Relaxed structures: amorphous Si50Sr20Ca16Y14 oxide

A learned potential made each cell by melting and quenching, and DFT then relaxed it at 0 K.

A cell of the glass, with its volume free (Ca6O63Si20Sr8Y6), relaxed in r2SCAN+rVV10:
103
Lattice="11.2359 0 0 0 11.2359 0 0 0 11.2359" pbc="T T T"
O 10.893 11.209 0.001
Ca 3.981 4.305 0.219
Sr 3.647 9.078 0.282
O 6.175 3.886 0.509
O 10.316 3.982 0.702
O 3.215 6.549 0.667
Si 7.126 2.703 1.003
Si 10.74 7.674 1.075
O 0.637 8.898 1.066
O 2.104 10.859 1.067
O 7.537 10.307 1.196
Si 0.525 10.581 1.228
Si 7.828 8.663 1.368
O 6.292 1.414 1.628
O 1.129 2.191 1.705
O 9.414 8.501 1.713
O 8.602 5.524 1.819
Y 3.306 1.231 1.872
Si 9.412 4.155 2.016
O 4.851 10.58 2.017
Y 1.179 4.501 2.105
O 0.05 6.604 2.125
Si 6.373 11.112 2.136
O 8.295 2.935 2.157
Si 3.556 6.608 2.245
O 3.69 3.37 2.39
O 4.866 5.643 2.505
O 6.885 8.16 2.545
O 3.762 8.164 2.645
O 11.173 10.798 2.726
O 2.358 6.092 3.2
O 10.383 3.907 3.294
Ca 7.075 5.919 3.341
Ca 1.374 8.197 3.349
Si 4.69 4.203 3.365
Y 0.398 1.633 3.678
O 6.183 3.746 3.659
O 6.799 10.824 3.67
O 2.538 0.705 3.945
Y 5.178 9.096 3.992
Sr 9.174 10.213 4.033
O 1.47 3.537 4.389
Ca 8.061 2.836 4.54
O 9.718 1.21 4.681
O 5.73 7.017 4.713
O 3.968 4.527 4.776
O 2.667 9.429 4.906
Ca 11.056 5.099 5.168
O 0.15 7.578 5.161
Si 2.28 10.975 5.227
O 8.464 5.018 5.278
Si 2.583 4.057 5.466
O 0.794 0.129 5.788
O 1.883 5.213 6.324
Si 5.838 7.186 6.294
O 3.352 0.122 6.449
O 5.575 1.393 6.362
O 3.102 2.766 6.353
O 5.326 8.722 6.429
O 9.377 8.862 6.371
Sr 2.589 7.452 6.54
O 7.548 10.636 6.538
Si 10.678 7.826 6.583
O 8.093 2.015 6.676
O 10.595 3.487 6.737
Si 8.477 5.658 6.742
Y 10.315 1.29 6.783
Si 4.002 1.566 6.829
O 7.314 6.778 6.883
Si 7.022 0.917 7.047
O 9.924 6.412 6.97
O 4.806 6.253 7.153
Si 8.574 9.753 7.487
O 0.485 8.247 7.723
O 8.52 4.592 8.051
O 9.681 10.73 8.144
Si 10.049 3.754 8.24
Sr 4.943 10.235 8.206
O 4.111 1.584 8.456
O 6.769 0.695 8.614
O 7.789 8.947 8.679
Si 4.607 6.307 8.806
O 9.937 2.271 8.914
O 3.325 7.28 9.021
Sr 0.724 10.195 9.193
O 1.515 1.439 9.251
Sr 6.237 3.059 9.268
O 10.904 4.636 9.265
O 4.53 4.816 9.345
O 6.062 6.954 9.357
O 3.104 10.689 9.631
Si 3.039 1.088 9.664
Si 6.77 8.324 9.848
Ca 1.336 6.065 9.95
Sr 8.601 0.231 10.292
O 5.73 9.423 10.282
Sr 8.878 5.557 10.59
Y 0.378 2.64 10.757
O 10.626 7.18 10.796
O 7.905 2.3 10.893
O 3.637 1.845 10.959
O 7.709 7.923 11.132
O 1.719 4.292 11.223

A cell of the glass, with its volume free (Ca6O63Si20Sr8Y6), relaxed in r2SCAN+rVV10:
103
Lattice="11.4231 0 0 0 11.4231 0 0 0 11.4231" pbc="T T T"
O 6.962 3.987 0.088
Ca 6.617 7.232 0.224
Si 3.701 6.387 0.337
Sr 11.313 6.793 0.258
Ca 6.745 11.12 0.409
O 5.101 1.375 0.521
Ca 2.239 9.246 0.555
Si 8.239 4.735 0.696
O 0.62 4.542 0.774
O 8.152 8.91 0.784
O 2.7 0.112 0.97
O 2.331 6.855 1.003
Si 1.371 1.092 1.059
O 9.372 3.7 1.371
Si 4.229 0.503 1.545
O 2.044 2.5 1.476
O 4.755 6.026 1.492
Sr 5.184 3.581 1.709
O 7.741 5.864 1.744
O 0.35 8.634 1.769
O 4.954 10.505 1.794
O 8.012 0.654 1.949
Si 1.396 3.886 2.031
Sr 9.929 10.263 2.001
O 0.292 0.551 2.082
O 4.068 1.403 2.937
Si 9.96 3.82 2.876
O 2.588 4.562 2.853
O 0.139 3.449 3.051
O 2.653 8.801 3.091
Y 3.28 6.579 3.215
Si 1.042 8.481 3.228
Si 8.399 1.15 3.401
O 9.779 5.296 3.439
O 9.243 2.569 3.612
O 5.504 7.435 3.839
O 6.554 4.004 3.935
O 0.96 6.987 3.871
Ca 4.704 9.663 3.883
O 9.382 0.094 4.121
Y 7.606 6.016 4.108
O 0.22 9.584 4.117
Ca 0.038 1.355 4.171
O 7.06 1.367 4.366
Si 3.715 1.419 4.565
O 9.062 7.701 4.75
O 2.307 2.094 4.963
Si 6.449 2.781 4.972
O 4.013 11.378 5.125
O 4.853 2.483 5.234
Y 10.786 6.124 5.26
O 3.843 6.203 5.328
Si 5.141 7.193 5.451
Si 0.253 9.945 5.715
O 8.955 4.883 5.796
O 0.588 0.066 5.902
Sr 3.141 4.148 6.144
O 6.465 6.566 6.134
O 4.794 8.637 6.112
Si 9.086 8.434 6.202
O 10.138 9.723 6.275
Sr 8.402 0.186 6.44
O 9.841 2.323 6.424
O 7.246 2.943 6.401
O 1.231 8.977 6.531
Si 8.817 3.553 6.703
O 0.549 4.911 6.658
O 7.77 9.134 6.784
O 9.849 7.313 7.129
Sr 3.127 10.388 7.119
Ca 0.399 1.731 7.359
Y 6.241 8.197 8.078
O 8.785 3.991 8.277
Si 0.756 4.887 8.276
O 4.736 4.084 8.352
O 2.368 5.107 8.383
O 4.261 6.778 8.643
Sr 0.137 8.559 8.643
O 1.729 0.332 8.673
O 7.904 0.735 8.729
O 0.45 3.402 8.857
Y 8.975 6.131 8.874
O 4.399 9.325 8.888
O 10.626 0.441 9.013
Si 3.86 5.21 9.02
O 11.344 5.937 9.187
Sr 6.77 3.01 9.29
O 7.027 6.648 9.405
Si 3.686 8.061 9.528
Si 9.135 0.674 9.746
Si 0.66 0.145 9.841
O 2.134 8.068 9.823
O 7.06 9.329 9.918
O 9.59 8.176 10.037
O 9.179 2.017 10.602
Si 8.5 9.209 10.638
O 0.617 10.192 10.633
Y 10.723 3.467 10.704
O 3.714 5.179 10.66
O 9.043 10.795 10.766
O 0.714 1.375 10.988
O 9.277 5.294 10.957
O 4.358 7.756 11.043

A cell of the glass, with its volume free (Ca7O61Si20Sr8Y4), relaxed in r2SCAN+rVV10:
100
Lattice="11.2346 0 0 0 11.2346 0 0 0 11.2346" pbc="T T T"
Si 0.647 4.888 0.015
O 0.383 3.24 0.123
O 1.122 9.689 0.305
O 2.86 7.802 0.438
O 6.117 10.066 0.425
O 2.083 0.897 0.546
Sr 6.417 3.684 0.581
Si 9.183 8.555 0.641
Si 0.697 0.004 0.662
Si 6.251 8.46 0.781
O 3.921 2.733 1.058
O 6.652 1.258 1.242
O 8.533 5.293 1.181
O 4.822 5.494 1.179
O 0.982 5.505 1.443
O 7.752 8.348 1.477
Si 5.824 11.166 1.62
O 4.198 0.187 1.732
Si 3.152 1.472 1.651
O 10.257 8.003 1.701
O 11.131 0.126 1.99
O 5.246 8.091 2.007
Ca 1.285 7.729 2.112
Si 5.031 6.495 2.453
Sr 2.735 4.261 2.896
Ca 8.8 6.622 2.946
O 2.436 1.63 3.082
O 6.094 10.558 3.091
O 6.403 6.207 3.295
O 3.658 6.521 3.28
Ca 0.309 0.931 3.898
O 2.12 9.096 3.945
Ca 3.827 10.897 4.043
Sr 6.976 1.314 4.071
Sr 6.193 8.539 4.475
O 8.087 3.439 4.592
O 1.389 5.363 4.654
O 9.436 1.147 4.761
O 10.754 3.487 4.806
O 4.346 3.922 4.828
O 8.471 8.024 4.985
O 4.763 1.323 5.083
O 10.156 6.115 5.097
O 11.063 10.029 5.091
Si 9.358 2.7 5.191
Ca 2.814 6.971 5.254
Si 1.375 9.662 5.277
O 1.998 0.04 5.436
Si 0.07 4.946 5.422
Sr 6.495 4.981 5.373
Si 4.24 2.649 5.781
O 7.138 11.038 5.907
O 5.14 6.932 6.003
Si 9.252 7.108 6.111
Y 9.102 10.07 6.091
O 4.904 9.721 6.264
O 2.686 2.44 6.443
O 1.922 8.805 6.521
Si 1.943 1.003 6.785
O 0.365 1.416 6.909
O 9.262 2.647 6.867
O 0.176 4.768 7.042
O 8.325 6.09 6.957
O 9.982 8.166 7.094
Si 6.207 10.345 7.076
O 5.121 2.905 7.162
O 3.211 5.694 7.171
Si 4.665 6.328 7.401
O 7.318 9.246 7.642
Si 10.195 1.572 7.708
O 5.859 5.232 7.894
O 9.554 0.125 7.972
O 2.568 0.18 7.973
Y 3.497 9.417 8.054
Y 2.037 4.245 8.189
Ca 9.418 4.564 8.273
O 5.617 11.105 8.386
Si 5.456 3.723 8.541
O 4.598 7.395 8.61
Ca 7.181 7.249 8.813
O 10.364 2.48 9.08
Sr 10.801 9.22 9.13
O 1.719 2.36 9.267
O 1.821 8.45 9.325
O 4.121 4.128 9.381
O 6.396 2.816 9.471
Sr 3.889 1.216 9.813
O 7.958 5.224 9.825
Sr 7.597 0.19 9.928
Si 0.401 2.168 10.143
O 1.806 5.24 10.153
O 3.559 10.055 10.258
O 11.217 0.639 10.543
O 10.477 5.321 10.471
Y 3.898 6.254 10.554
O 9.04 7.412 10.64
Si 2.417 9.032 10.717
O 6.01 7.501 10.779
Si 8.956 5.77 10.959
O 9.24 9.891 11.004

A cell of the glass, with its volume free (Ca6O61Si19Sr8Y6), relaxed in r2SCAN+rVV10:
100
Lattice="11.1026 0 0 0 11.1026 0 0 0 11.1026" pbc="T T T"
O 4.952 5.017 0.018
Y 11.098 5.066 0.029
Si 8.367 3.79 0.107
O 2.464 10.374 0.128
Si 6.435 9.965 0.329
O 3.811 1.566 0.575
O 0.253 9.064 0.687
O 5.005 10.496 1.03
O 9.663 3.469 1.068
O 2.84 7.961 1.135
Si 1.821 9.189 1.07
O 7.145 3.801 1.211
Si 5.696 4.602 1.358
O 7.699 9.71 1.391
O 8.804 1.049 1.971
O 0.44 6.303 1.995
O 8.643 7.166 1.958
O 6.196 5.985 2.146
O 4.808 3.647 2.297
O 1.172 3.736 2.374
Y 4.968 1.349 2.599
Si 8.088 10.833 2.56
O 1.546 1.07 2.653
Y 10.289 8.406 2.682
O 1.667 9.583 2.725
Si 7.489 6.592 2.906
Y 9.045 2.888 3.139
Si 0.862 5.209 3.091
O 6.681 0.117 3.263
Ca 2.978 7.609 3.38
Si 1.209 2.448 3.454
O 9.091 10.04 3.567
Si 2.119 10.939 3.558
O 3.685 0.013 3.753
O 8.176 5.403 3.878
O 10.607 4.811 3.96
O 6.928 7.733 3.97
O 10.859 2.225 4.132
O 2.047 5.61 4.09
Ca 4.102 4.321 4.309
O 4.594 6.566 4.497
O 5.419 2.421 4.59
O 2.325 2.766 4.579
O 10.005 7.349 4.571
Si 9.551 5.821 4.743
O 8.099 1.897 4.937
O 1.374 10.87 5.029
Si 5.829 7.35 5.142
Ca 7.062 10.059 5.226
O 2.193 8.36 5.297
Si 6.625 2.021 5.594
O 5.375 8.698 5.902
Sr 10.147 0.62 6.044
Sr 0.898 4.138 6.248
O 6.545 6.383 6.233
Si 1.775 9.642 6.156
O 9.64 5.417 6.272
Sr 3.522 1.455 6.401
O 6.088 0.739 6.458
O 4.258 4.408 6.627
O 8.789 9.626 6.603
O 6.761 3.223 6.744
Sr 3.29 6.724 6.696
O 0.45 9.457 7.046
O 3.009 10.239 7.031
Ca 10.011 7.695 7.107
O 10.598 2.625 7.455
Si 5.46 3.886 7.554
O 1.235 6.053 7.629
Si 6.552 6.534 7.874
O 2.031 2.576 7.988
Sr 8.801 4.184 8.133
Y 4.776 9.404 8.089
Si 8.421 10.154 8.098
O 8.601 0.68 8.162
O 8.013 6.984 8.298
O 6.809 9.972 8.281
O 6.304 4.994 8.409
O 5.178 7.266 8.354
O 4.95 2.715 8.534
Si 0.571 2.264 8.65
Y 6.545 1.177 8.867
O 2.458 7.944 9.036
Si 1.428 6.652 9.132
O 0.405 0.758 9.207
O 9.406 9.51 9.224
Ca 0.713 9.676 9.305
O 4.423 11.08 9.546
O 11.014 6.947 9.689
O 0.322 3.321 9.891
O 8.018 2.73 10.039
Sr 3.199 3.394 10.145
O 2.083 5.605 10.214
O 8.859 5.183 10.524
Sr 8.528 7.65 10.541
Ca 4.181 7.064 10.623
O 7.023 0.17 10.694
Sr 9.512 0.82 10.665
O 6.083 8.581 10.707
Si 3.897 0.087 11.07

A cell of the glass, with its volume free (Ca6O60Si19Sr7Y6), relaxed in r2SCAN+rVV10:
98
Lattice="11.0413 0 0 0 11.0413 0 0 0 11.0413" pbc="T T T"
O 5.228 3.544 0.038
Si 3.842 9.776 0.268
O 4.078 6.102 0.365
O 5.13 8.773 0.532
O 2.518 8.879 0.494
O 7.71 8.981 0.754
Si 4.32 4.603 0.882
O 8.113 5.01 0.956
O 6.712 0.903 1.132
O 4.037 0.014 1.273
O 10.89 6.661 1.291
O 9.237 2.284 1.48
O 2.896 4.107 1.488
Y 6.993 3.084 1.62
Y 2.263 6.718 1.639
Si 6.37 8.794 1.58
O 10.956 9.985 1.793
Ca 8.773 10.864 1.89
Si 5.456 0.441 2.013
Ca 2.653 1.874 1.951
Sr 10.683 4.221 1.97
Ca 8.776 7.163 2.008
O 5.413 4.746 2.219
O 6.403 7.339 2.319
O 5.927 10.008 2.666
O 4.99 1.679 2.916
Si 5.558 6.145 3.059
Si 0.679 9.598 3.143
O 4.062 6.718 3.209
O 1.623 8.292 3.168
O 8.316 8.99 3.342
O 1.215 3.027 3.48
O 9.312 5.464 3.581
O 1.631 10.923 3.626
O 7.481 3.427 3.722
O 1.34 5.686 3.905
O 8.954 0.916 3.995
Si 8.022 4.809 4.348
O 6.62 5.763 4.266
O 10.641 9.517 4.397
Si 1.761 4.202 4.462
Si 9.123 9.007 4.715
Sr 5.327 2.918 4.934
Y 2.821 7.317 4.933
O 3.296 4.182 4.975
O 3.508 9.5 4.964
Si 2.542 10.772 5.022
Sr 5.898 9.249 5.116
Sr 0.168 1.595 5.175
Si 8.351 0.675 5.432
O 3.024 1.181 5.485
O 9.023 7.604 5.464
Y 10.505 6.001 5.694
O 6.763 1.034 5.775
O 4.904 7.117 5.799
O 8.344 10.07 5.752
O 0.938 4.045 5.918
O 8.535 4.749 5.879
O 0.996 7.74 6.139
O 1.374 10.43 6.199
O 9.301 1.282 6.596
Si 1.015 9.06 7.067
Y 2.928 3.888 7.2
Si 4.65 6.326 7.189
O 5.387 10.351 7.247
Si 6.054 0.771 7.301
O 5.179 4.764 7.269
O 3.021 6.111 7.328
Sr 7.51 6.422 7.253
O 4.994 2.004 7.477
O 10.533 9.263 7.685
O 9.905 6.626 7.788
Sr 3.076 0.274 8.052
O 5.334 7.263 8.327
O 1.963 9.089 8.34
Y 9.257 0.044 8.377
O 7.157 0.802 8.481
Si 9.757 8.034 8.508
O 8.313 8.743 8.623
O 0.382 0.673 8.828
O 2.084 2.67 8.784
Ca 6.178 3.35 9.013
O 7.428 5.251 9.313
Ca 6.194 9.269 9.277
Sr 3.207 7.426 9.505
Si 1.078 1.836 9.759
O 4.125 10.144 9.791
O 10.495 7.944 10
O 8.358 3.088 10.247
O 9.98 5.315 10.255
Si 8.446 4.791 10.426
O 10.93 2.722 10.508
O 1.477 6.188 10.494
O 9.362 0.514 10.558
Si 10.985 6.51 10.71
Ca 0.674 10.052 10.71
Si 9.485 2.069 10.947
O 1.826 1.043 10.963

A cell of the glass, with its volume free (Ca6O61Si19Sr8Y6), relaxed in r2SCAN+rVV10:
100
Lattice="11.2257 0 0 0 11.2257 0 0 0 11.2257" pbc="T T T"
O 8.426 0.116 0.035
O 10.118 2.481 0.034
O 1.492 2.749 0.084
Si 8.805 3.589 0.056
Ca 6.337 1.542 0.503
Y 2.719 10.361 0.508
O 5.687 7.407 0.578
Si 10.577 9 0.766
Sr 3.244 4.177 0.912
O 0.82 9.531 0.906
Si 0.209 2.577 1.06
O 10.536 7.405 1.095
O 7.54 9.097 1.05
O 4.235 0.643 1.337
Si 8.309 10.555 1.417
O 8.083 3.697 1.501
O 3.312 8.496 1.646
Si 6.902 7.791 1.735
Si 4.572 7.596 1.79
O 0.34 1.103 1.874
O 9.748 9.882 1.899
O 11.207 3.651 2.229
O 4.249 6.084 2.222
O 7.624 6.498 2.229
O 5.094 2.902 2.31
O 7.766 0.169 2.633
Sr 9.807 5.638 2.581
Si 4.243 1.554 2.698
O 5.699 8.262 2.818
O 2.214 10.636 2.844
O 2.606 2.033 2.901
Sr 1.212 8.199 2.939
Si 1.5 0.804 3.004
O 2.278 4.926 3.184
Y 6.663 4.199 3.311
Si 3.535 5.743 3.72
Ca 9.753 0.039 3.828
O 4.663 0.809 4.044
Sr 4.047 9.725 4.204
Ca 1.108 3.516 4.288
O 0.697 1.098 4.446
O 0.115 9.76 4.422
O 8.44 4.965 4.547
O 4.834 5.115 4.478
O 2.994 7.073 4.511
O 6.97 2.625 4.733
O 10.775 7.244 4.697
Si 10.664 8.729 5.435
O 9.161 9.405 5.657
O 8.587 0.728 5.77
O 10.812 4.606 5.857
Si 9.185 4.672 5.913
O 2.611 10.892 5.889
Si 1.429 0.744 5.969
Si 7.687 2.106 6.047
O 2.281 2.216 5.975
Ca 4.621 1.189 6.245
O 2.436 4.772 6.177
O 6.769 10.168 6.243
O 4.589 8.59 6.294
Ca 4.375 6.271 6.371
Y 0.903 6.386 6.362
O 8.798 3.207 6.605
Si 8.37 10.514 6.561
O 6.903 7.527 6.808
O 0.202 8.447 6.845
Si 6.012 8.894 6.898
Si 2.619 3.434 7.048
O 0.433 0.592 7.199
O 6.647 1.827 7.245
O 8.796 5.678 7.189
O 4.137 3.168 7.539
Si 7.544 6.474 7.902
O 2.71 6.975 7.918
Sr 2.028 9.653 8.071
O 8.746 10.558 8.094
O 6.25 5.512 8.245
O 4.117 0.236 8.338
O 1.65 3.19 8.311
O 5.845 9.239 8.5
Sr 10.565 3.636 8.606
O 0.45 5.757 8.582
Y 6.049 3.29 8.797
Si 1.8 6.527 9.237
O 8.114 7.279 9.172
Si 4.897 10.425 9.301
Y 2.866 1.898 9.62
Sr 4.724 7.12 9.641
Sr 10.516 0.175 9.678
O 1.065 7.825 9.842
Ca 7.733 9.634 9.869
O 1.738 0.131 10.032
Y 10.202 6.942 10.038
O 3.842 9.399 10.004
O 7.792 3.029 10.135
O 2.796 5.761 10.256
O 5.943 11.096 10.273
O 4.708 2.853 10.401
O 9.912 9.144 10.517
O 9.57 4.929 10.723
